Relaxed structures from a DFT study of these cases:
- (cyclopentadienyl)trimethoxohafnium adsorbed on a full inhibitor layer of bis(dimethylamino)dimethylsilane (bound by SiMe2(NMe2)2 + H* → SiC4H12N* + C2H7N; 1.7 per nm²) on amorphous HfO2 with 6.7 OH per nm²
- the reaction O-H* + HfCp(OMe)3 → O-Hf(C5H5)(OMe)2* + MeOH (HfCp(OMe)3 = (cyclopentadienyl)trimethoxohafnium) at a full inhibitor layer of bis(dimethylamino)dimethylsilane (bound by SiMe2(NMe2)2 + H* → SiC4H12N* + C2H7N; 1.7 per nm²) on amorphous HfO2 with 6.7 OH per nm²
- the reaction O-H* + HfCp(OMe)3 → O-Hf(OMe)3* + CpH (HfCp(OMe)3 = (cyclopentadienyl)trimethoxohafnium) at a full inhibitor layer of bis(dimethylamino)dimethylsilane (bound by SiMe2(NMe2)2 + H* → SiC4H12N* + C2H7N; 1.7 per nm²) on amorphous HfO2 with 6.7 OH per nm²
- the reaction O-[C4H12NSi]* + HfCp(OMe)3 → O-Hf(C5H5)(OMe)2* + [C4H12NSi]OMe (HfCp(OMe)3 = (cyclopentadienyl)trimethoxohafnium) at a full inhibitor layer of bis(dimethylamino)dimethylsilane (bound by SiMe2(NMe2)2 + H* → SiC4H12N* + C2H7N; 1.7 per nm²) on amorphous HfO2 with 6.7 OH per nm²
- (cyclopentadienyl)trimethoxohafnium adsorbed on a full inhibitor layer of bis(dimethylamino)dimethylsilane (bound by SiMe2(NMe2)2 + H* → SiC4H12N* + C2H7N; 1.7 per nm²), less one molecule per cell, on amorphous HfO2 with 6.7 OH per nm²
- the reaction O-H* + HfCp(OMe)3 → O-Hf(C5H5)(OMe)2* + MeOH (HfCp(OMe)3 = (cyclopentadienyl)trimethoxohafnium) at a full inhibitor layer of bis(dimethylamino)dimethylsilane (bound by SiMe2(NMe2)2 + H* → SiC4H12N* + C2H7N; 1.7 per nm²), less one molecule per cell, on amorphous HfO2 with 6.7 OH per nm²
- the reaction O-H* + HfCp(OMe)3 → O-Hf(OMe)3* + CpH (HfCp(OMe)3 = (cyclopentadienyl)trimethoxohafnium) at a full inhibitor layer of bis(dimethylamino)dimethylsilane (bound by SiMe2(NMe2)2 + H* → SiC4H12N* + C2H7N; 1.7 per nm²), less one molecule per cell, on amorphous HfO2 with 6.7 OH per nm²
- the reaction O-[C4H12NSi]* + HfCp(OMe)3 → O-Hf(C5H5)(OMe)2* + [C4H12NSi]OMe (HfCp(OMe)3 = (cyclopentadienyl)trimethoxohafnium) at a full inhibitor layer of bis(dimethylamino)dimethylsilane (bound by SiMe2(NMe2)2 + H* → SiC4H12N* + C2H7N; 1.7 per nm²), less one molecule per cell, on amorphous HfO2 with 6.7 OH per nm²

They can include metastable forms and reference structures, such as a clean host or a free molecule. Learned potentials proposed many of the starting structures, and made any amorphous part.

A slab (C12H39Hf29NO66Si), relaxed in r2SCAN+rVV10 with the first 49 atoms held:
148
Lattice="11.0452 0 0 -0.3012 10.8186 0 0 0 30" pbc="T T F"
H 3.936 6.808 6
O 4.147 7.473 6.655
H 0.503 1.544 7.021
H 2.618 3.776 7.005
O 1.034 0.885 7.479
O 1.971 3.436 7.627
H 6.892 8.544 7.691
O 1.544 9.102 7.87
O 9.528 8.735 8.066
Hf 3.057 7.979 8.209
H 4.377 10.627 8.22
O 2.018 6.307 8.3
O 4.565 9.685 8.312
O 6.901 8.257 8.61
Hf -0.088 9.996 8.559
O 10.165 4.413 8.75
Hf 2.333 1.742 8.914
O 4.261 1.958 8.916
Hf 1.026 4.792 8.981
H 6.879 6.044 8.958
O 9.872 0.572 9.287
O 6.962 5.309 9.578
O 7.571 2.533 9.751
Hf 8.725 8.243 9.782
O 1.72 0.124 9.932
Hf 5.617 9.168 10.042
O 1.548 3.061 10.13
Hf 8.717 4.309 10.109
O 3.958 7.954 10.117
Hf 5.618 2.347 10.356
O 9.403 6.454 10.389
O 10.53 9.066 10.431
O 5.564 0.263 10.567
Hf 8.797 1.012 10.78
O 7.66 9.826 10.836
O 0.983 5.385 10.872
O 5.046 4.194 10.951
O 6.887 7.56 10.973
O 9.74 2.813 11.216
Hf 6.206 5.764 11.69
O 1.466 8.172 11.661
Hf 0.733 10.249 11.7
Hf -0.152 6.857 11.828
Hf 0.517 3.438 11.92
O 7.726 4.499 11.956
O 4.279 2.079 12.061
O 6.846 1.814 12.203
Hf 3.387 7.977 12.179
O 5.192 9.052 12.168
O 9.954 0.162 12.25
O 0.981 1.477 12.333
O 4.179 6.115 12.336
O 10.293 5.04 12.589
O 2.792 10.172 12.553
Hf 5.183 0.303 12.656
Hf 4.032 3.999 12.769
O 9.396 8.095 12.792
Hf 7.378 8.741 12.76
O 2.092 3.878 13.164
O 6.751 6.878 13.457
Hf 7.471 3.11 13.608
O 5.769 4.248 13.629
O 6.682 10.467 13.55
O 0.445 9.887 13.716
O 0.371 6.863 13.925
Hf 10.772 1.056 13.971
O -0.08 3.156 14.204
O 3.012 8.1 14.244
O 8.855 1.734 14.281
O 4.422 0.116 14.541
Hf 10.216 5.144 14.574
Hf 10.129 8.582 14.74
Hf 2.231 10.08 14.746
O 8.271 4.689 14.79
O 7.93 8.747 14.856
O 6.516 1.873 15.043
H 5.82 4.757 15.013
O 3.203 5.192 15.041
O 1.539 1.223 15.065
Hf 1.851 3.315 15.156
Hf 7.928 0.191 15.269
O 3.871 2.846 15.329
Hf 7.379 6.645 15.317
O 9.646 10.497 15.337
Hf 1.92 6.795 15.366
O 9.412 6.818 15.627
O 0.731 5.032 15.822
O 5.91 5.208 15.929
O 0.985 8.609 15.86
Hf 4.932 1.303 16.09
H 6.074 8.617 16.264
H 9.854 2.416 16.625
O 6.168 7.712 16.602
O 3.01 10.759 16.714
Hf 4.155 4.648 16.832
O 6.112 10.638 16.768
O 2.899 6.433 17.174
H 2.612 0.196 17.323
O 8.49 1.025 17.274
O 2.326 3.547 17.263
C 9.686 1.747 17.477
H 10.55 1.079 17.567
O 5.093 2.783 17.617
H 1.662 4.132 17.647
H 7.161 5.5 17.936
H 5.981 8.11 17.911
H 10.64 9.188 17.898
H 3.09 6.898 17.989
H 3.944 9.098 17.996
H 9.929 7.589 18.138
H 5.822 2.958 18.224
O 8.605 9.154 18.213
H 9.61 2.367 18.378
C 9.884 8.634 18.461
Hf 7.202 10.414 18.492
H 8.719 4.973 18.602
O 4.722 5.366 18.646
C 7.765 5.46 18.843
O 5.83 8.71 18.785
C 4.418 8.85 18.947
H 7.986 6.492 19.161
H 4.019 7.92 19.359
H 10.121 8.685 19.531
H 7.569 2.494 19.609
H 4.215 9.653 19.657
N 7.05 4.695 19.858
C 7.568 1.508 20.054
Si 5.354 5.079 20.101
H 4.18 2.911 20.177
H 9.731 1.004 20.257
H 5.39 1.096 20.261
C 8.697 0.73 20.407
C 6.41 0.768 20.395
H 8.796 4.042 20.843
C 4.473 3.651 20.924
H 5.846 7.379 20.884
C 7.937 10.34 20.978
C 6.531 10.361 20.969
C 7.857 4.566 21.061
C 5.254 6.543 21.263
H 8.553 9.523 21.323
H 5.888 9.568 21.316
H 3.557 4.02 21.393
H 4.229 6.886 21.423
H 8.121 5.544 21.495
H 5.06 3.155 21.699
H 7.33 3.986 21.821
H 5.654 6.262 22.242

A slab (C11H35Hf29NO65Si), relaxed in r2SCAN+rVV10 with the first 49 atoms held:
142
Lattice="11.0452 0 0 -0.3012 10.8186 0 0 0 30" pbc="T T F"
H 3.936 6.808 6
O 4.147 7.473 6.655
H 0.503 1.544 7.021
H 2.618 3.776 7.005
O 1.034 0.885 7.479
O 1.971 3.436 7.627
H 6.892 8.544 7.691
O 1.544 9.102 7.87
O 9.528 8.735 8.066
Hf 3.057 7.979 8.209
H 4.377 10.627 8.22
O 2.018 6.307 8.3
O 4.565 9.685 8.312
O 6.901 8.257 8.61
Hf -0.088 9.996 8.559
O 10.165 4.413 8.75
Hf 2.333 1.742 8.914
O 4.261 1.958 8.916
Hf 1.026 4.792 8.981
H 6.879 6.044 8.958
O 9.872 0.572 9.287
O 6.962 5.309 9.578
O 7.571 2.533 9.751
Hf 8.725 8.243 9.782
O 1.72 0.124 9.932
Hf 5.617 9.168 10.042
O 1.548 3.061 10.13
Hf 8.717 4.309 10.109
O 3.958 7.954 10.117
Hf 5.618 2.347 10.356
O 9.403 6.454 10.389
O 10.53 9.066 10.431
O 5.564 0.263 10.567
Hf 8.797 1.012 10.78
O 7.66 9.826 10.836
O 0.983 5.385 10.872
O 5.046 4.194 10.951
O 6.887 7.56 10.973
O 9.74 2.813 11.216
Hf 6.206 5.764 11.69
O 1.466 8.172 11.661
Hf 0.733 10.249 11.7
Hf -0.152 6.857 11.828
Hf 0.517 3.438 11.92
O 7.726 4.499 11.956
O 4.279 2.079 12.061
O 6.846 1.814 12.203
Hf 3.387 7.977 12.179
O 5.192 9.052 12.168
O 9.967 0.169 12.237
O 0.995 1.478 12.333
O 4.181 6.113 12.337
O 2.793 10.154 12.533
Hf 5.19 0.301 12.642
O 10.287 5.039 12.585
Hf 4.03 3.997 12.772
O 9.395 8.094 12.828
Hf 7.38 8.717 12.769
O 2.093 3.874 13.159
O 6.754 6.874 13.471
O 6.705 10.457 13.519
Hf 7.466 3.125 13.608
O 5.766 4.269 13.641
O 0.458 9.877 13.716
O 0.402 6.842 13.918
Hf 10.776 1.065 13.959
O -0.066 3.159 14.201
O 8.868 1.777 14.274
O 3.018 8.099 14.251
O 4.369 0.182 14.486
Hf 10.238 5.136 14.57
Hf 2.239 10.072 14.732
O 8.27 4.72 14.795
Hf 10.156 8.585 14.778
O 7.897 8.715 14.939
H 5.774 4.902 14.951
O 3.209 5.17 15.027
O 1.53 1.214 15.076
O 6.54 1.882 15.07
Hf 7.915 0.213 15.228
Hf 1.859 3.296 15.153
O 3.876 2.831 15.325
Hf 7.445 6.657 15.34
O 9.628 10.499 15.257
Hf 1.937 6.78 15.373
O 9.462 6.801 15.622
O 0.747 5.028 15.829
O 5.863 5.347 15.884
O 0.975 8.583 15.871
Hf 4.95 1.231 16.098
O 6.008 10.464 16.505
O 3.013 10.706 16.711
Hf 4.177 4.565 16.786
O 6.638 7.542 17.118
O 3.004 6.423 17.158
H 2.594 0.149 17.294
H 10.025 1.739 17.316
O 2.326 3.554 17.267
O 8.428 0.435 17.38
O 5.103 2.731 17.556
H 1.657 4.15 17.624
H 6.001 6.965 17.564
H 10.448 0.049 17.679
C 9.706 0.833 17.845
H 7.26 4.684 17.9
Hf 7.076 9.471 17.945
H 3.095 6.84 18.017
O 8.919 8.801 18.036
H 10.782 7.963 18.207
H 5.766 2.83 18.288
H 9.433 6.821 18.313
H 8.472 3.526 18.457
O 4.847 5.284 18.623
C 9.761 7.833 18.585
C 7.726 4.256 18.788
H 4.067 9.826 18.782
H 9.658 1.06 18.916
H 8.252 5.055 19.333
C 4.99 9.723 19.336
H 6.007 1.008 19.498
N 6.719 3.59 19.615
H 5.188 7.517 19.568
H 3.617 2.668 19.723
H 9.785 7.906 19.682
C 5.591 8.506 19.732
C 5.861 10.776 19.696
Si 5.255 4.515 19.991
C 6.832 8.804 20.341
C 7.004 10.207 20.312
H 8.085 2.194 20.382
C 3.932 3.32 20.539
C 7.362 2.93 20.745
H 7.547 8.093 20.726
H 7.865 10.743 20.684
H 3.054 3.884 20.871
H 6.537 6.224 21.297
H 6.629 2.407 21.361
H 4.247 2.699 21.381
H 7.906 3.641 21.384
C 5.624 5.643 21.435
H 4.813 6.344 21.644
H 5.761 5.029 22.33

A slab (C12H39Hf29NO66Si), relaxed in r2SCAN+rVV10 with the first 49 atoms held:
148
Lattice="11.0452 0 0 -0.3012 10.8186 0 0 0 30" pbc="T T F"
H 3.936 6.808 6
O 4.147 7.473 6.655
H 0.503 1.544 7.021
H 2.618 3.776 7.005
O 1.034 0.885 7.479
O 1.971 3.436 7.627
H 6.892 8.544 7.691
O 1.544 9.102 7.87
O 9.528 8.735 8.066
Hf 3.057 7.979 8.209
H 4.377 10.627 8.22
O 2.018 6.307 8.3
O 4.565 9.685 8.312
O 6.901 8.257 8.61
Hf -0.088 9.996 8.559
O 10.165 4.413 8.75
Hf 2.333 1.742 8.914
O 4.261 1.958 8.916
Hf 1.026 4.792 8.981
H 6.879 6.044 8.958
O 9.872 0.572 9.287
O 6.962 5.309 9.578
O 7.571 2.533 9.751
Hf 8.725 8.243 9.782
O 1.72 0.124 9.932
Hf 5.617 9.168 10.042
O 1.548 3.061 10.13
Hf 8.717 4.309 10.109
O 3.958 7.954 10.117
Hf 5.618 2.347 10.356
O 9.403 6.454 10.389
O 10.53 9.066 10.431
O 5.564 0.263 10.567
Hf 8.797 1.012 10.78
O 7.66 9.826 10.836
O 0.983 5.385 10.872
O 5.046 4.194 10.951
O 6.887 7.56 10.973
O 9.74 2.813 11.216
Hf 6.206 5.764 11.69
O 1.466 8.172 11.661
Hf 0.733 10.249 11.7
Hf -0.152 6.857 11.828
Hf 0.517 3.438 11.92
O 7.726 4.499 11.956
O 4.279 2.079 12.061
O 6.846 1.814 12.203
Hf 3.387 7.977 12.179
O 5.192 9.052 12.168
O 9.92 0.154 12.289
O 0.947 1.459 12.301
O 4.161 6.107 12.337
Hf 5.151 0.303 12.638
O 10.267 5.046 12.568
O 2.803 10.172 12.553
Hf 7.389 8.712 12.736
Hf 3.997 4.006 12.764
O 9.417 8.071 12.782
O 2.089 3.789 13.219
O 6.723 6.898 13.468
O 6.682 10.466 13.488
Hf 7.441 3.121 13.617
O 5.724 4.214 13.663
O 0.446 9.88 13.712
O 0.41 6.818 13.933
Hf 10.779 1.073 13.974
O -0.075 3.179 14.169
O 3.051 8.098 14.235
O 8.853 1.74 14.259
O 4.444 0.171 14.541
Hf 10.176 5.119 14.542
Hf 10.164 8.587 14.739
Hf 2.264 10.098 14.737
O 8.25 4.715 14.769
O 7.974 8.788 14.789
O 1.66 1.163 14.929
Hf 7.928 0.134 15.134
O 6.565 1.865 15.121
H 5.785 4.871 15.053
O 3.127 5.144 15.093
Hf 1.839 3.209 15.303
Hf 7.39 6.725 15.374
Hf 1.983 6.833 15.35
O 9.649 10.524 15.389
O 3.854 2.805 15.468
O 9.436 6.833 15.604
O 0.63 5.081 15.948
O 5.874 5.346 15.944
O 0.996 8.621 15.855
Hf 4.967 1.285 16.147
O 3.139 10.621 16.71
O 6.287 10.655 16.711
O 0.302 2.534 16.763
O 6.644 7.856 16.842
Hf 4.132 4.643 16.911
H 6.233 9.687 16.905
H 0.448 0.479 16.981
H 8.937 2.428 17.023
O 3.103 6.613 17.101
H 7.713 3.686 17.252
O 2.35 3.827 17.437
H 2.576 10.559 17.485
C 0.49 1.394 17.573
O 5.077 2.754 17.667
C 8.566 3.188 17.726
H 6.369 7.494 17.711
Hf 0.455 4.456 17.878
O 9.573 4.106 18.038
H 2.934 6.981 17.971
H 1.462 1.428 18.093
H 10.736 1.333 18.326
H 10.406 7.878 18.395
H 5.559 2.907 18.483
H 8.429 6.66 18.488
H 8.212 2.677 18.634
O 0.578 6.239 18.648
O 4.774 5.211 18.761
H 1.041 8.241 18.795
H 7.471 5.247 18.919
C 0.218 7.541 18.988
C 7.784 6.231 19.264
H 3.882 8.306 19.349
H 7.646 8.888 19.286
N 6.623 7.073 19.499
H 0.825 2.461 19.776
Si 5.151 6.251 19.932
C 6.991 8.381 20.005
H 2.868 4.282 20.073
H -0.045 7.602 20.052
H 6.107 9.004 20.146
H 8.403 6.102 20.167
H 2.841 7.118 20.158
C 3.838 7.569 20.159
C 0.897 3.389 20.327
H 9.857 3.911 20.663
C 2.177 3.946 20.863
C 10.906 4.093 20.854
H 7.53 8.322 20.965
H 3.944 8.114 21.101
H 2.74 3.184 21.418
H 6.309 4.658 21.415
C 5.446 5.321 21.534
C 0.378 5.141 21.715
C 1.724 5.062 21.739
H 4.606 4.702 21.852
H 10.812 5.864 22.237
H 2.397 5.716 22.276
H 5.679 6.012 22.349

A slab (C7H33Hf29NO66Si), relaxed in r2SCAN+rVV10 with the first 49 atoms held:
137
Lattice="11.0452 0 0 -0.3012 10.8186 0 0 0 30" pbc="T T F"
H 3.936 6.808 6
O 4.147 7.473 6.655
H 0.503 1.544 7.021
H 2.618 3.776 7.005
O 1.034 0.885 7.479
O 1.971 3.436 7.627
H 6.892 8.544 7.691
O 1.544 9.102 7.87
O 9.528 8.735 8.066
Hf 3.057 7.979 8.209
H 4.377 10.627 8.22
O 2.018 6.307 8.3
O 4.565 9.685 8.312
O 6.901 8.257 8.61
Hf -0.088 9.996 8.559
O 10.165 4.413 8.75
Hf 2.333 1.742 8.914
O 4.261 1.958 8.916
Hf 1.026 4.792 8.981
H 6.879 6.044 8.958
O 9.872 0.572 9.287
O 6.962 5.309 9.578
O 7.571 2.533 9.751
Hf 8.725 8.243 9.782
O 1.72 0.124 9.932
Hf 5.617 9.168 10.042
O 1.548 3.061 10.13
Hf 8.717 4.309 10.109
O 3.958 7.954 10.117
Hf 5.618 2.347 10.356
O 9.403 6.454 10.389
O 10.53 9.066 10.431
O 5.564 0.263 10.567
Hf 8.797 1.012 10.78
O 7.66 9.826 10.836
O 0.983 5.385 10.872
O 5.046 4.194 10.951
O 6.887 7.56 10.973
O 9.74 2.813 11.216
Hf 6.206 5.764 11.69
O 1.466 8.172 11.661
Hf 0.733 10.249 11.7
Hf -0.152 6.857 11.828
Hf 0.517 3.438 11.92
O 7.726 4.499 11.956
O 4.279 2.079 12.061
O 6.846 1.814 12.203
Hf 3.387 7.977 12.179
O 5.192 9.052 12.168
O 9.927 0.155 12.278
O 0.958 1.459 12.312
O 4.161 6.107 12.34
Hf 5.149 0.302 12.639
O 10.27 5.046 12.565
O 2.799 10.175 12.551
Hf 7.386 8.706 12.735
Hf 3.999 4.005 12.77
O 9.42 8.076 12.784
O 2.086 3.789 13.222
O 6.728 6.896 13.465
O 6.681 10.461 13.485
Hf 7.451 3.12 13.617
O 5.736 4.223 13.646
O 0.448 9.894 13.715
O 0.415 6.826 13.925
Hf 10.773 1.073 13.97
O -0.076 3.176 14.152
O 3.038 8.106 14.238
O 8.852 1.737 14.262
O 4.434 0.156 14.539
Hf 10.198 5.123 14.542
Hf 10.165 8.59 14.735
Hf 2.252 10.098 14.747
O 8.272 4.712 14.782
O 7.967 8.779 14.791
O 1.599 1.187 15.011
H 5.802 4.9 14.977
Hf 7.919 0.13 15.131
O 6.554 1.856 15.095
O 3.129 5.15 15.068
Hf 1.817 3.244 15.283
O 3.849 2.812 15.42
Hf 7.419 6.73 15.378
Hf 1.976 6.835 15.37
O 9.638 10.517 15.376
O 9.464 6.831 15.61
O 0.659 5.074 15.928
O 5.891 5.364 15.881
O 1 8.633 15.851
Hf 4.952 1.295 16.129
O 3.115 10.654 16.715
O 6.275 10.662 16.706
O 0.084 2.773 16.842
Hf 4.201 4.651 16.853
O 6.759 7.801 16.922
H 6.229 9.71 16.949
H 0.238 0.709 16.984
O 3.168 6.603 17.075
O 2.426 3.802 17.441
H 2.536 10.647 17.482
C 0.114 1.58 17.626
O 5.121 2.762 17.618
H 6.603 7.405 17.81
H 3.091 7.022 17.935
Hf 0.666 4.476 17.965
H 10.221 1.477 18.179
H 10.378 7.973 18.16
H 0.936 1.599 18.356
H 8.647 6.219 18.388
O 0.593 6.37 18.439
H 5.492 2.918 18.488
H 7.455 4.913 18.554
O 4.858 5.187 18.678
C 0.135 7.628 18.823
H 0.942 8.37 18.764
C 7.926 5.75 19.075
H 4.328 8.324 19.198
N 6.918 6.722 19.475
H 8.208 8.376 19.485
O -0.037 3.724 19.606
H 8.501 5.359 19.928
Si 5.32 6.145 19.885
H 10.799 7.605 19.852
C 4.21 7.644 20.048
H 3.165 7.318 20.092
C 7.507 7.864 20.154
H 9.314 2.782 20.297
H 6.734 8.579 20.436
C 10.348 3.003 20.593
H 10.853 2.049 20.788
H 4.395 8.218 20.959
H 8.059 7.574 21.061
H 5.994 4.317 21.413
H 10.316 3.569 21.531
C 5.33 5.183 21.485
H 4.333 4.812 21.732
H 5.676 5.794 22.323

A slab (C4H25Hf28NO63Si), relaxed in r2SCAN+rVV10 with the first 49 atoms held:
122
Lattice="11.0452 0 0 -0.3012 10.8186 0 0 0 30" pbc="T T F"
H 3.936 6.808 6
O 4.147 7.473 6.655
H 0.503 1.544 7.021
H 2.618 3.776 7.005
O 1.034 0.885 7.479
O 1.971 3.436 7.627
H 6.892 8.544 7.691
O 1.544 9.102 7.87
O 9.528 8.735 8.066
Hf 3.057 7.979 8.209
H 4.377 10.627 8.22
O 2.018 6.307 8.3
O 4.565 9.685 8.312
O 6.901 8.257 8.61
Hf -0.088 9.996 8.559
O 10.165 4.413 8.75
Hf 2.333 1.742 8.914
O 4.261 1.958 8.916
Hf 1.026 4.792 8.981
H 6.879 6.044 8.958
O 9.872 0.572 9.287
O 6.962 5.309 9.578
O 7.571 2.533 9.751
Hf 8.725 8.243 9.782
O 1.72 0.124 9.932
Hf 5.617 9.168 10.042
O 1.548 3.061 10.13
Hf 8.717 4.309 10.109
O 3.958 7.954 10.117
Hf 5.618 2.347 10.356
O 9.403 6.454 10.389
O 10.53 9.066 10.431
O 5.564 0.263 10.567
Hf 8.797 1.012 10.78
O 7.66 9.826 10.836
O 0.983 5.385 10.872
O 5.046 4.194 10.951
O 6.887 7.56 10.973
O 9.74 2.813 11.216
Hf 6.206 5.764 11.69
O 1.466 8.172 11.661
Hf 0.733 10.249 11.7
Hf -0.152 6.857 11.828
Hf 0.517 3.438 11.92
O 7.726 4.499 11.956
O 4.279 2.079 12.061
O 6.846 1.814 12.203
Hf 3.387 7.977 12.179
O 5.192 9.052 12.168
O 9.971 0.174 12.259
O 1 1.491 12.353
O 4.179 6.12 12.351
O 2.789 10.187 12.55
Hf 5.155 0.297 12.628
O 10.291 5.045 12.598
Hf 7.383 8.701 12.743
Hf 4.041 3.957 12.82
O 9.406 8.104 12.794
O 2.074 3.984 13.151
O 6.744 6.897 13.47
O 6.699 10.47 13.481
Hf 7.501 3.151 13.586
O 5.813 4.303 13.601
O 0.451 9.915 13.735
O 0.385 6.893 13.922
Hf 10.792 1.071 13.995
O -0.065 3.163 14.212
O 3.001 8.114 14.245
O 8.866 1.738 14.263
O 4.466 0.071 14.53
Hf 10.236 5.168 14.582
Hf 10.149 8.611 14.75
O 8.292 4.711 14.82
O 7.939 8.775 14.84
Hf 2.255 10.083 14.759
O 3.885 2.809 14.915
H 5.795 4.882 14.931
Hf 7.907 0.15 15.136
O 1.553 1.243 15.098
O 6.57 1.913 15.06
Hf 1.863 3.34 15.121
O 3.217 5.23 15.112
Hf 7.434 6.703 15.373
Hf 1.908 6.822 15.389
O 9.621 10.532 15.398
O 9.47 6.852 15.625
O 0.768 5.059 15.798
O 5.879 5.322 15.859
O 0.994 8.64 15.876
Hf 4.895 1.422 15.968
O 3.103 10.763 16.697
O 6.225 10.807 16.701
Hf 4.184 4.804 16.863
O 6.706 7.63 16.991
H 6.088 9.899 17.021
O 2.432 3.55 17.188
O 2.983 6.575 17.203
H 2.492 10.786 17.437
O 4.94 2.866 17.498
H 7.615 4.552 17.526
H 6.126 7.139 17.588
H 2.707 2.775 17.686
H 8.101 2.871 17.651
H 3.059 7.074 18.017
H 5.674 3.009 18.2
C 7.914 3.78 18.235
O 5.057 5.519 18.553
H 8.852 4.08 18.719
N 6.838 3.546 19.203
H 7.797 6.656 19.362
H 7.456 1.579 19.591
Si 5.996 5.003 19.771
C 7.203 2.49 20.143
C 7.236 6.311 20.234
H 6.738 7.184 20.664
H 6.368 2.263 20.805
H 8.073 2.759 20.759
H 4.272 3.688 20.97
H 7.95 5.938 20.973
C 4.951 4.504 21.229
H 4.337 5.355 21.533
H 5.541 4.196 22.094

A slab (C12H39Hf29NO66Si), relaxed in r2SCAN+rVV10 with the first 49 atoms held:
148
Lattice="11.0452 0 0 -0.3012 10.8186 0 0 0 30" pbc="T T F"
H 3.936 6.808 6
O 4.147 7.473 6.655
H 0.503 1.544 7.021
H 2.618 3.776 7.005
O 1.034 0.885 7.479
O 1.971 3.436 7.627
H 6.892 8.544 7.691
O 1.544 9.102 7.87
O 9.528 8.735 8.066
Hf 3.057 7.979 8.209
H 4.377 10.627 8.22
O 2.018 6.307 8.3
O 4.565 9.685 8.312
O 6.901 8.257 8.61
Hf -0.088 9.996 8.559
O 10.165 4.413 8.75
Hf 2.333 1.742 8.914
O 4.261 1.958 8.916
Hf 1.026 4.792 8.981
H 6.879 6.044 8.958
O 9.872 0.572 9.287
O 6.962 5.309 9.578
O 7.571 2.533 9.751
Hf 8.725 8.243 9.782
O 1.72 0.124 9.932
Hf 5.617 9.168 10.042
O 1.548 3.061 10.13
Hf 8.717 4.309 10.109
O 3.958 7.954 10.117
Hf 5.618 2.347 10.356
O 9.403 6.454 10.389
O 10.53 9.066 10.431
O 5.564 0.263 10.567
Hf 8.797 1.012 10.78
O 7.66 9.826 10.836
O 0.983 5.385 10.872
O 5.046 4.194 10.951
O 6.887 7.56 10.973
O 9.74 2.813 11.216
Hf 6.206 5.764 11.69
O 1.466 8.172 11.661
Hf 0.733 10.249 11.7
Hf -0.152 6.857 11.828
Hf 0.517 3.438 11.92
O 7.726 4.499 11.956
O 4.279 2.079 12.061
O 6.846 1.814 12.203
Hf 3.387 7.977 12.179
O 5.192 9.052 12.168
O 9.966 0.193 12.266
O 1.002 1.509 12.36
O 4.17 6.134 12.364
Hf 5.165 0.309 12.632
O 10.301 5.044 12.617
O 2.769 10.179 12.563
Hf 7.381 8.714 12.74
Hf 4.042 3.933 12.793
O 9.405 8.101 12.778
O 2.074 4.11 13.207
O 6.746 6.909 13.465
O 6.679 10.48 13.484
Hf 7.452 3.162 13.611
O 5.799 4.366 13.572
O 0.423 9.925 13.733
Hf 10.767 1.079 14.005
O 0.39 6.88 13.954
O -0.029 3.161 14.236
O 8.839 1.764 14.285
O 2.961 8.095 14.251
O 4.407 0.139 14.512
Hf 10.239 5.16 14.609
O 3.894 2.865 14.681
Hf 10.106 8.623 14.745
O 8.301 4.693 14.823
O 7.935 8.8 14.812
Hf 2.216 10.115 14.755
O 6.483 1.926 15.047
H 5.775 4.878 15.019
O 1.587 1.233 15.069
Hf 1.914 3.356 15.118
Hf 7.847 0.18 15.151
Hf 7.391 6.718 15.362
Hf 1.882 6.893 15.446
O 9.586 10.557 15.4
O 3.175 5.252 15.603
O 9.435 6.857 15.63
O 0.752 5.022 15.886
O 5.91 5.314 15.922
O 0.889 8.646 15.876
Hf 4.72 1.498 15.962
O 6.414 0.005 16.66
H 4.082 7.674 16.683
O 6.509 7.8 16.799
O 3.05 10.776 16.754
O 3.018 2.813 16.983
H 6.003 9.9 16.958
Hf 4.318 4.716 17.141
O 3.185 7.657 17.06
H 6.433 3.099 17.254
H 3.35 10.009 17.26
O 5.494 2.961 17.428
H 6.032 7.288 17.488
H 2.566 2.346 17.692
H 1.207 9.277 18.039
H 1.001 4.218 18.089
H 7.969 6.385 18.174
O 4.984 6.124 18.305
H 0.37 6.825 18.635
O 2.791 5.101 18.677
H 7.431 4.818 18.792
C 1.632 4.35 18.973
C 1.379 8.777 18.98
C 7.964 5.731 19.053
Hf 3.513 7.206 19.143
H 9.01 5.478 19.281
C 0.957 7.463 19.283
O 4.808 8.666 19.337
H 4.565 10.717 19.267
H 1.903 3.364 19.376
H 7.6 8.349 19.412
H 6.207 10.15 19.577
H 1.025 4.844 19.734
C 5.151 9.939 19.778
H 5.827 3.565 19.957
C 2.091 9.271 20.086
H 2.57 10.235 20.146
N 7.335 6.409 20.17
C 7.811 7.772 20.319
H 8.895 7.793 20.497
C 1.412 7.151 20.586
C 6.223 3.85 20.935
H 4.98 10.048 20.859
H 7.251 3.483 20.992
O 4.52 6.162 20.999
H 1.198 6.249 21.136
C 2.129 8.27 21.077
Si 6.181 5.696 21.181
H 7.316 8.269 21.155
H 3.013 4.783 21.354
H 5.645 3.316 21.692
C 3.664 5.454 21.915
H 2.608 8.352 22.042
H 3.068 6.167 22.483
H 4.25 4.862 22.618
C 6.559 6.22 22.938
H 7.63 6.115 23.125
H 6.295 7.267 23.108
H 6.033 5.629 23.69
